Relaxed structures from a DFT study of the gas-phase ligand exchange Ir(hfac)(CO)2 + AlH3 → IrH(CO)2 + AlH2(hfac); hfac: hexafluoroacetylacetonate

They can include metastable forms and fragments. Learned potentials proposed many of the starting structures.

A free molecule (7 C, 6 F, 1 H, 1 Ir and 4 O atoms, singlet), relaxed in ωB97X-D3(BJ):
19
pbc="F F F"
Ir -0.076 1.575 -1.331
C 0.433 1.827 -3.093
O 0.753 1.967 -4.18
C -0.679 3.324 -1.257
O -1.053 4.4 -1.196
O 0.581 -0.369 -1.373
C 0.543 -1.205 -0.429
C 0.049 -1.025 0.866
H 0.09 -1.854 1.567
C -0.495 0.193 1.284
O -0.626 1.258 0.621
C -1.025 0.327 2.729
F -2.326 0.644 2.71
F -0.362 1.299 3.37
F -0.881 -0.808 3.43
C 1.132 -2.576 -0.83
F 0.437 -3.09 -1.854
F 1.097 -3.457 0.181
F 2.407 -2.431 -1.214

The products' complex (1 Al, 7 C, 6 F, 4 H, 1 Ir and 4 O atoms, singlet), relaxed in ωB97X-D3(BJ):
23
pbc="F F F"
Ir -2.793 -0.258 -0.222
C -2.786 1.331 0.866
O -2.683 2.294 1.465
C -2.49 -1.555 1.168
O -2.2 -2.333 1.95
O 0.058 1.251 -1.177
C 0.941 1.268 -0.275
C 1.508 0.155 0.356
H 2.267 0.288 1.122
C 1.148 -1.13 -0.062
O 0.289 -1.421 -0.94
C 1.845 -2.364 0.553
F 2.51 -3.029 -0.399
F 2.714 -2.021 1.515
F 0.929 -3.182 1.086
C 1.393 2.69 0.123
F 0.366 3.339 0.69
F 2.41 2.668 0.997
F 1.783 3.371 -0.959
Al -0.947 -0.238 -1.705
H -2.822 0.726 -1.558
H -2.604 -1.481 -1.329
H -0.836 -0.369 -3.265

The products' complex (1 Al, 7 C, 6 F, 4 H, 1 Ir and 4 O atoms, singlet), relaxed in ωB97X-D3(BJ):
23
pbc="F F F"
Ir -0.84 1.57 -1.527
C -0.424 2.269 -3.185
O -0.18 2.685 -4.219
C 0.747 2.333 -0.628
O 1.723 2.692 -0.174
O 1.131 -0.813 -0.799
C 1.098 -0.963 0.454
C 0.093 -0.673 1.376
H 0.264 -1.031 2.388
C -1.116 0.024 1.177
O -1.532 0.703 0.214
C -2.123 0.055 2.361
F -1.752 -0.728 3.383
F -3.327 -0.347 1.943
F -2.229 1.313 2.819
C 2.414 -1.581 0.991
F 2.661 -2.74 0.37
F 2.386 -1.812 2.311
F 3.428 -0.738 0.739
Al -0.049 -0.657 -2.219
H 0.792 -0.554 -3.557
H -2.04 0.781 -2.294
H -1.125 -1.786 -1.926

The products' complex (1 Al, 7 C, 6 F, 4 H, 1 Ir and 4 O atoms, singlet), relaxed in ωB97X-D3(BJ):
23
pbc="F F F"
Ir 0.591 1.528 -1.716
C -1.347 1.156 -1.835
O -2.471 1.004 -1.806
C 0.426 3.327 -2.097
O 0.344 4.442 -2.322
O 1.046 -0.444 -1.295
C 0.68 -1.368 -0.542
C -0.195 -1.386 0.569
H -0.471 -2.381 0.917
C -0.75 -0.325 1.272
O -0.523 0.919 1.201
C -1.822 -0.648 2.343
F -2.973 -0.045 2.009
F -1.43 -0.183 3.536
F -2.063 -1.961 2.465
C 1.222 -2.765 -0.961
F 2.161 -2.666 -1.897
F 0.209 -3.507 -1.449
F 1.736 -3.412 0.096
Al 0.864 2.025 0.682
H 0.456 3.524 0.987
H 2.159 1.859 -1.431
H 2.152 1.307 1.273
